Relaxed structures: Cmcm Pd3S(001) on I4/mcm V5Si3(110)

3 cells of Pd3S(001) on 2 of V5Si3(110), with [1-10] along [001]; the film is strained by +3.8% and +0.8% in the plane and −5.1% along its normal. The learned potential PET-MAD placed the film on the substrate, for up to three pairs of terminations. DFT then relaxed up to 6 Å on each side of the interface, with the rest of the substrate held and the rest of the film rigid, and the same atoms of each slab alone.

The interface (36 Pd, 12 S, 24 Si and 40 V atoms), relaxed in r2SCAN+rVV10:
112
Lattice="4.6904 0 0 0 13.2089 0 0 0 38.4" pbc="T T F"
Si 1.173 0 7.215
Si 1.171 6.601 7.219
Si 3.518 6.605 7.215
Si 3.517 13.206 7.219
V 0 1.973 8.245
Si 2.343 3.301 8.204
V 0 4.629 8.248
V 2.345 8.578 8.245
Si 4.688 9.905 8.204
V 2.345 11.233 8.248
V 2.345 0.989 9.209
V 2.347 5.614 9.206
V 0 7.594 9.209
V 0.002 12.219 9.206
Si 4.689 1.109 10.52
V 1.179 3.3 10.488
V 3.509 3.302 10.486
Si 0.001 5.495 10.521
Si 2.344 7.713 10.52
V 1.164 9.906 10.486
V 3.524 9.905 10.488
Si 2.346 12.099 10.521
V 2.345 0.99 11.842
V 2.346 5.616 11.841
V 0 7.594 11.842
V 0.001 12.22 11.841
Si 2.345 3.302 12.7
Si 0 9.907 12.7
V 0 1.976 12.816
V 0 4.629 12.816
V 2.345 8.58 12.816
V 2.345 11.233 12.816
Si 1.173 0 13.809
Si 3.518 0 13.809
Si 1.173 6.604 13.809
Si 3.518 6.604 13.809
V 2.352 1.981 14.772
V 2.345 4.637 14.801
V 4.685 8.564 14.82
V 4.677 11.229 14.771
Si 0.005 3.318 14.926
Si 2.325 9.897 14.91
V 0.006 1.016 15.761
V 0.007 5.623 15.801
V 2.347 7.592 15.799
V 2.348 12.205 15.77
Si 2.377 1.118 17.05
Si 4.687 12.107 17.026
V 1.178 3.296 17.142
V 3.537 3.313 17.144
Si 2.337 5.491 17.11
V 1.168 9.909 17.122
V 3.515 9.895 17.088
Si 0.014 7.713 17.157
V 0.094 0.986 18.348
V 4.632 5.601 18.437
V 2.316 12.245 18.399
V 2.421 7.533 18.515
V 2.367 1.955 19.339
Si 2.372 9.893 19.281
V 4.605 11.239 19.266
Si 0.04 3.262 19.421
V 2.36 4.601 19.401
V 4.63 8.619 19.471
S 3.513 0.105 20.118
S 1.208 6.454 20.247
Pd 1.062 13.169 20.71
Pd 3.718 6.329 20.975
Pd 2.043 8.431 21.194
S 0.406 10.58 21.332
Pd 3.484 3.619 21.444
Pd 2.737 11.054 21.402
Pd 1.111 2.474 21.533
Pd 1.306 5.12 22.204
Pd 3.201 0.617 22.335
Pd 4.386 8.862 22.547
S 0.515 3.432 23.81
Pd 3.68 5.405 23.846
Pd 4.379 11.611 23.913
S 2.013 12.227 23.884
Pd 0.692 1.055 23.966
Pd 2.131 9.847 24.024
Pd 2.933 2.794 24.054
Pd 1.211 7.137 24.076
S 3.434 7.645 24.146
Pd 2.98 0.371 25.464
Pd 1.417 4.774 25.464
Pd 4.544 9.177 25.464
Pd 1.547 2.346 26.935
Pd 3.764 4.08 26.933
Pd 4.674 6.749 26.935
Pd 2.2 8.483 26.933
Pd 3.11 11.152 26.935
Pd 0.637 12.886 26.933
S 3.997 1.781 26.957
S 2.434 6.184 26.957
S 0.87 10.587 26.957
Pd 2.974 0.366 28.441
Pd 1.411 4.769 28.441
Pd 4.537 9.171 28.441
Pd 0.676 1.119 29.873
Pd 2.894 2.86 29.869
Pd 3.803 5.522 29.873
Pd 1.331 7.263 29.869
Pd 2.24 9.925 29.873
Pd 4.457 11.666 29.869
S 0.425 3.385 30.065
S 3.552 7.788 30.065
S 1.989 12.191 30.065
Pd 3.085 0.511 31.26
Pd 1.521 4.915 31.26
Pd 4.648 9.317 31.26

The slab of I4/mcm V5Si3(110) alone (24 Si and 40 V atoms), relaxed in r2SCAN+rVV10:
64
Lattice="4.6904 0 0 0 13.2089 0 0 0 25.6" pbc="T T F"
Si 1.173 0 6.686
Si 1.171 6.601 6.689
Si 3.518 6.605 6.686
Si 3.517 13.206 6.689
V 0 1.973 7.715
Si 2.343 3.301 7.674
V 0 4.629 7.719
V 2.345 8.578 7.715
Si 4.688 9.905 7.674
V 2.345 11.233 7.719
V 2.345 0.989 8.679
V 2.347 5.614 8.677
V 0 7.594 8.679
V 0.002 12.219 8.677
Si 4.689 1.109 9.991
V 1.179 3.3 9.959
V 3.509 3.302 9.956
Si 0.001 5.495 9.992
Si 2.344 7.713 9.991
V 1.164 9.906 9.956
V 3.524 9.905 9.959
Si 2.346 12.099 9.992
V 2.345 0.99 11.312
V 2.346 5.616 11.312
V 0 7.594 11.312
V 0.001 12.22 11.312
Si 2.345 3.302 12.171
Si 0 9.907 12.171
V 0 1.976 12.287
V 0 4.629 12.287
V 2.345 8.58 12.287
V 2.345 11.233 12.287
Si 1.173 0 13.279
Si 3.518 0 13.279
Si 1.173 6.604 13.279
Si 3.518 6.604 13.279
V 2.345 4.633 14.25
V 0 11.238 14.25
V 2.345 1.971 14.251
V 0 8.575 14.251
Si 4.69 3.302 14.376
Si 2.345 9.906 14.376
V 0 0.995 15.281
V 0 5.609 15.279
V 2.345 7.599 15.28
V 2.345 12.214 15.279
Si 2.345 1.129 16.58
V 1.16 3.301 16.569
V 3.529 3.301 16.57
Si 2.345 5.474 16.579
Si 0 7.733 16.58
V 1.184 9.906 16.57
V 3.506 9.905 16.569
Si 0 12.078 16.579
V 0 1.044 17.785
V 0 5.558 17.782
V 2.345 7.649 17.784
V 2.345 12.162 17.782
V 2.345 2.108 18.774
V 2.345 4.504 18.777
V 0 8.712 18.773
V 4.69 11.108 18.777
Si 0 3.302 18.892
Si 2.345 9.906 18.892

The strained slab of Cmcm Pd3S(001) alone (36 Pd and 12 S atoms), relaxed in r2SCAN+rVV10:
48
Lattice="4.6904 0 0 0 13.2089 0 0 0 24" pbc="T T F"
S 3.853 1.572 6.72
S 2.288 5.976 6.72
S 0.725 10.379 6.72
Pd 1.356 2.147 7.169
Pd 3.659 3.832 7.163
Pd 4.482 6.55 7.169
Pd 2.095 8.236 7.162
Pd 2.919 10.953 7.168
Pd 0.532 12.639 7.162
Pd 2.922 0.269 8.389
Pd 1.358 4.672 8.389
Pd 4.485 9.075 8.389
Pd 0.581 0.982 9.864
Pd 2.829 2.712 9.866
Pd 3.708 5.385 9.864
Pd 1.265 7.115 9.866
Pd 2.145 9.788 9.864
Pd 4.392 11.518 9.866
S 0.41 3.31 9.959
S 3.537 7.713 9.959
S 1.973 12.116 9.959
Pd 2.985 0.354 11.417
Pd 1.421 4.757 11.417
Pd 4.548 9.159 11.417
S 4.002 1.764 12.91
Pd 1.551 2.329 12.888
Pd 3.768 4.063 12.886
S 2.438 6.167 12.91
Pd 4.678 6.731 12.888
Pd 2.205 8.466 12.886
S 0.875 10.57 12.91
Pd 3.115 11.134 12.888
Pd 0.641 12.869 12.886
Pd 2.979 0.348 14.394
Pd 1.415 4.752 14.394
Pd 4.542 9.154 14.394
Pd 0.681 1.102 15.826
Pd 2.898 2.843 15.822
Pd 3.808 5.505 15.826
Pd 1.335 7.245 15.822
Pd 2.244 9.908 15.826
Pd 4.462 11.649 15.822
S 0.43 3.368 16.018
S 3.557 7.771 16.018
S 1.993 12.174 16.018
Pd 3.089 0.494 17.213
Pd 1.526 4.897 17.213
Pd 4.653 9.3 17.213

The interface (36 Pd, 12 S, 24 Si and 40 V atoms), relaxed in r2SCAN+rVV10:
112
Lattice="4.6904 0 0 0 13.2089 0 0 0 38.4" pbc="T T F"
Si 1.173 0 7.261
Si 1.171 6.601 7.265
Si 3.518 6.605 7.261
Si 3.517 13.206 7.265
Si 2.343 3.301 8.25
Si 4.688 9.905 8.25
V 0 1.973 8.291
V 0 4.629 8.294
V 2.345 8.578 8.291
V 2.345 11.233 8.294
V 2.345 0.989 9.255
V 2.347 5.614 9.252
V 0 7.594 9.255
V 0.002 12.219 9.252
V 1.179 3.3 10.534
V 3.509 3.302 10.532
V 1.164 9.906 10.532
V 3.524 9.905 10.534
Si 4.689 1.109 10.566
Si 0.001 5.495 10.567
Si 2.344 7.713 10.566
Si 2.346 12.099 10.567
V 2.345 0.99 11.888
V 2.346 5.616 11.887
V 0 7.594 11.888
V 0.001 12.22 11.887
Si 2.345 3.302 12.747
Si 0 9.907 12.747
V 0 1.976 12.862
V 0 4.629 12.862
V 2.345 8.58 12.862
V 2.345 11.233 12.862
Si 1.173 0 13.855
Si 3.518 0 13.855
Si 1.173 6.604 13.855
Si 3.518 6.604 13.855
V 2.336 1.972 14.809
V 2.336 4.641 14.835
V 0.012 11.229 14.811
Si 4.679 3.31 14.947
V 0.008 8.562 14.862
Si 2.362 9.898 14.962
V 4.665 0.99 15.822
V 4.676 5.624 15.846
V 2.368 12.217 15.831
V 2.362 7.591 15.875
Si 2.28 1.147 17.141
V 3.495 3.283 17.134
Si 0.06 12.052 17.128
V 1.128 3.295 17.157
Si 2.35 5.474 17.167
Si 0.016 7.734 17.218
V 1.213 9.896 17.175
V 3.534 9.909 17.172
V 4.62 0.977 18.282
V 2.408 12.221 18.293
V 0.032 5.527 18.354
V 2.342 7.595 18.519
Si 4.581 3.259 19.372
V 2.228 4.505 19.425
Si 2.387 9.958 19.384
V 0.048 11.267 19.441
V 2.312 1.929 19.471
V 0.044 8.701 19.525
Pd 3.758 6.332 20.439
Pd 0.035 1.236 20.721
Pd 2.348 11.908 20.801
Pd 2.291 8.646 21.323
S 1.987 3.802 21.573
Pd 4.309 3.962 21.75
S 0.042 7.963 21.836
Pd 4.539 10.265 21.814
Pd 1.46 6.044 21.915
Pd 2.466 1.67 22.224
Pd 0.288 12.675 22.609
S 2.645 12.72 22.897
Pd 3.719 6.485 23.417
Pd 2.156 10.573 23.51
Pd 0.209 2.02 23.625
Pd 0.391 4.417 24.957
S 2.745 5.039 24.95
Pd 1.329 7.001 24.992
Pd 1.947 0.034 25.141
Pd 2.736 2.719 25.08
Pd 3.552 8.749 25.117
S 1.134 9.294 25.092
Pd 4.457 11.381 25.128
S 4.254 0.543 25.245
Pd 0.545 2.004 26.584
Pd 3.672 6.407 26.584
Pd 2.109 10.81 26.584
Pd 2.906 1.32 28.073
S 1.568 3.42 28.06
Pd 3.807 3.995 28.076
Pd 1.343 5.723 28.073
S 0.004 7.823 28.06
Pd 2.244 8.398 28.076
Pd 4.47 10.126 28.073
S 3.131 12.226 28.06
Pd 0.68 12.801 28.076
Pd 0.576 2.043 29.587
Pd 3.703 6.446 29.587
Pd 2.139 10.849 29.587
Pd 2.11 0.144 30.846
Pd 2.96 2.851 30.837
Pd 0.546 4.547 30.846
Pd 1.397 7.254 30.837
Pd 3.673 8.95 30.846
Pd 4.523 11.656 30.837
S 4.318 0.715 31.205
S 2.755 5.118 31.205
S 1.192 9.521 31.205

The strained slab of Cmcm Pd3S(001) alone (36 Pd and 12 S atoms), relaxed in r2SCAN+rVV10:
48
Lattice="4.6904 0 0 0 13.2089 0 0 0 24" pbc="T T F"
Pd 0.382 1.759 6.756
Pd 3.508 6.163 6.756
Pd 1.945 10.566 6.757
S 1.434 3.298 7.956
S 4.562 7.7 7.956
S 2.998 12.103 7.956
Pd 2.793 1.153 8.18
Pd 3.667 3.815 8.158
Pd 1.23 5.556 8.18
Pd 2.104 8.218 8.159
Pd 4.357 9.958 8.18
Pd 0.54 12.621 8.16
Pd 0.497 1.935 9.59
Pd 3.625 6.337 9.59
Pd 2.061 10.74 9.59
S 4.196 0.538 11.096
Pd 2.821 2.612 11.069
Pd 0.364 4.342 11.07
S 2.632 4.941 11.096
Pd 1.258 7.015 11.069
Pd 3.491 8.745 11.069
S 1.069 9.344 11.096
Pd 4.385 11.418 11.069
Pd 1.927 13.148 11.069
Pd 0.515 1.954 12.589
Pd 3.642 6.357 12.589
Pd 2.079 10.76 12.589
Pd 2.877 1.27 14.077
S 1.538 3.37 14.065
Pd 3.778 3.946 14.081
Pd 1.313 5.673 14.077
S 4.665 7.773 14.065
Pd 2.214 8.348 14.081
Pd 4.44 10.076 14.077
S 3.102 12.176 14.065
Pd 0.651 12.751 14.081
Pd 0.546 1.993 15.591
Pd 3.673 6.396 15.591
Pd 2.11 10.799 15.591
Pd 2.93 2.801 16.842
Pd 1.367 7.204 16.842
Pd 4.494 11.607 16.842
Pd 2.08 0.095 16.851
Pd 0.516 4.497 16.851
Pd 3.643 8.9 16.851
S 4.289 0.666 17.209
S 2.725 5.069 17.209
S 1.162 9.472 17.209

The interface (36 Pd, 12 S, 24 Si and 40 V atoms), relaxed in r2SCAN+rVV10:
112
Lattice="4.6904 0 0 0 13.2089 0 0 0 38.4" pbc="T T F"
Si 3.52 6.602 7.136
Si 1.175 13.206 7.136
V 0.003 1.96 8.032
Si 2.349 3.3 7.991
V 0.001 4.638 8.037
V 2.348 8.565 8.032
Si 0.004 9.904 7.991
V 2.346 11.242 8.037
V 2.416 0.987 9.027
V 2.278 5.616 9.023
V 0.071 7.591 9.027
V 4.623 12.22 9.023
Si 0.047 1.123 10.305
V 1.183 3.318 10.256
V 3.51 3.285 10.259
Si 4.645 5.481 10.305
Si 2.392 7.727 10.305
V 1.164 9.889 10.259
V 3.528 9.922 10.256
Si 2.3 12.085 10.305
V 2.358 0.982 11.617
V 2.333 5.624 11.617
V 0.013 7.586 11.617
V 4.678 12.229 11.617
Si 2.342 3.303 12.475
Si 4.688 9.907 12.475
V 0 1.976 12.601
V 0 4.629 12.601
V 2.345 8.58 12.601
V 2.345 11.233 12.601
Si 1.173 0 13.593
Si 3.518 0 13.593
Si 1.173 6.604 13.593
Si 3.518 6.604 13.593
V 2.348 1.975 14.582
V 2.338 4.63 14.59
V 0.002 8.573 14.58
V 4.685 11.233 14.556
Si 4.69 3.311 14.7
Si 2.346 9.899 14.664
V 2.336 12.219 15.544
V 0.011 0.997 15.565
V 4.689 5.623 15.604
V 2.337 7.585 15.584
V 1.163 9.907 16.829
V 3.515 9.9 16.838
Si 4.661 12.097 16.842
Si 2.393 1.115 16.895
V 1.17 3.285 16.905
V 3.523 3.302 16.904
Si 2.332 5.471 16.941
Si 0.017 7.735 16.931
V 0.101 0.944 18.21
V 4.652 5.594 18.15
V 2.401 7.62 18.151
V 2.303 12.229 18.159
Si 2.312 9.994 19.004
Si 4.68 3.264 19.092
V 4.678 11.131 19.059
V 2.286 2.002 19.191
V 4.656 8.665 19.243
V 2.347 4.554 19.265
Si 1.265 6.675 20.134
Si 3.515 13.115 20.092
Pd 1.2 12.854 20.632
Pd 4.516 4.876 20.824
Pd 2.459 8.625 20.821
Pd 4.481 1.933 21.026
Pd 2.171 3.232 21.645
Pd 0.123 10.381 21.561
Pd 0.066 7.744 21.99
Pd 2.248 5.848 22.137
Pd 3.451 12.845 22.383
S 2.591 10.352 22.506
S 1.544 1.129 22.632
S 4.517 5.667 23.016
Pd 4.269 3.502 23.558
Pd 2.469 8.287 23.609
Pd 1.1 12.212 23.664
Pd 1.014 1.538 25.041
Pd 1.951 4.2 25.137
S 1.851 6.605 25.145
S 3.306 2.156 25.194
Pd 0.242 8.625 25.183
Pd 4.227 5.967 25.342
S 0.098 10.923 25.264
Pd 3.477 13.032 25.251
Pd 2.524 10.385 25.368
Pd 4.291 3.559 26.72
Pd 2.728 7.962 26.72
Pd 1.164 12.365 26.72
S 2.187 0.572 28.196
Pd 4.426 1.147 28.212
Pd 1.962 2.875 28.208
S 0.623 4.975 28.196
Pd 2.863 5.55 28.212
Pd 0.399 7.278 28.208
S 3.75 9.378 28.196
Pd 1.3 9.953 28.212
Pd 3.525 11.681 28.208
Pd 4.322 3.598 29.722
Pd 2.759 8.001 29.722
Pd 1.195 12.403 29.722
Pd 3.579 0.002 30.973
Pd 1.165 1.699 30.982
Pd 2.016 4.405 30.973
Pd 4.292 6.102 30.982
Pd 0.452 8.808 30.973
Pd 2.729 10.505 30.982
S 3.374 2.27 31.34
S 1.81 6.673 31.34
S 0.247 11.076 31.34

The slab of I4/mcm V5Si3(110) alone (24 Si and 40 V atoms), relaxed in r2SCAN+rVV10:
64
Lattice="4.6904 0 0 0 13.2089 0 0 0 25.92" pbc="T T F"
Si 3.52 6.602 6.511
Si 1.175 13.206 6.511
V 0.003 1.96 7.408
Si 2.349 3.3 7.367
V 0.001 4.638 7.413
V 2.348 8.565 7.408
Si 0.004 9.904 7.367
V 2.346 11.242 7.413
V 2.416 0.987 8.402
V 2.278 5.616 8.399
V 0.071 7.591 8.402
V 4.623 12.22 8.399
V 1.183 3.318 9.632
V 3.51 3.285 9.635
V 1.164 9.889 9.635
V 3.528 9.922 9.632
Si 0.047 1.123 9.68
Si 4.645 5.481 9.681
Si 2.392 7.727 9.68
Si 2.3 12.085 9.681
V 2.358 0.982 10.993
V 2.333 5.624 10.993
V 0.013 7.586 10.993
V 4.678 12.229 10.993
Si 2.342 3.303 11.851
Si 4.688 9.907 11.851
V 0 1.976 11.976
V 0 4.629 11.976
V 2.345 8.58 11.976
V 2.345 11.233 11.976
Si 1.173 0 12.969
Si 3.518 0 12.969
Si 1.173 6.604 12.969
Si 3.518 6.604 12.969
V 2.352 1.976 13.947
V 2.338 4.629 13.947
V 0.007 8.581 13.947
V 4.684 11.233 13.947
Si 0 3.302 14.069
Si 2.345 9.907 14.069
V 0.001 0.988 14.945
V 4.689 5.616 14.944
V 2.346 7.593 14.945
V 2.344 12.221 14.944
Si 2.394 1.12 16.258
V 1.173 3.284 16.265
V 3.517 3.32 16.265
Si 2.295 5.485 16.258
Si 0.049 7.724 16.258
V 1.172 9.925 16.265
V 3.519 9.889 16.265
Si 4.641 12.09 16.258
V 0.089 0.999 17.541
V 4.6 5.606 17.54
V 2.435 7.603 17.541
V 2.255 12.21 17.54
V 2.34 1.977 18.518
V 2.35 4.628 18.518
V 4.686 8.582 18.518
V 0.006 11.233 18.518
Si 0 3.303 18.565
Si 2.346 9.907 18.565
Si 3.517 0 19.401
Si 1.172 6.604 19.401
